Relaxed structures from a DFT study of the gas-phase ligand exchange RuF5 + Si2H6 → RuHF4 + SiH3SiH2F

They can include metastable forms and fragments. Learned potentials proposed many of the starting structures.

The products' complex (5 F, 6 H, 1 Ru and 2 Si atoms, quartet), relaxed in ωB97X-D3(BJ):
14
pbc="F F F"
Ru -0.572 -2.295 -0.243
F 1.034 -3.135 -0.506
F -0.002 -0.898 -1.309
F 0.75 0.034 1.598
F -1.174 -3.733 0.714
F -2.245 -1.547 -0.182
Si -0.523 2.09 -0.586
H -0.23 2.03 -2.039
H -0.749 3.509 -0.197
H -1.734 1.297 -0.264
Si 1.287 1.252 0.636
H -0.073 -1.525 1.011
H 1.869 2.248 1.569
H 2.363 0.674 -0.203
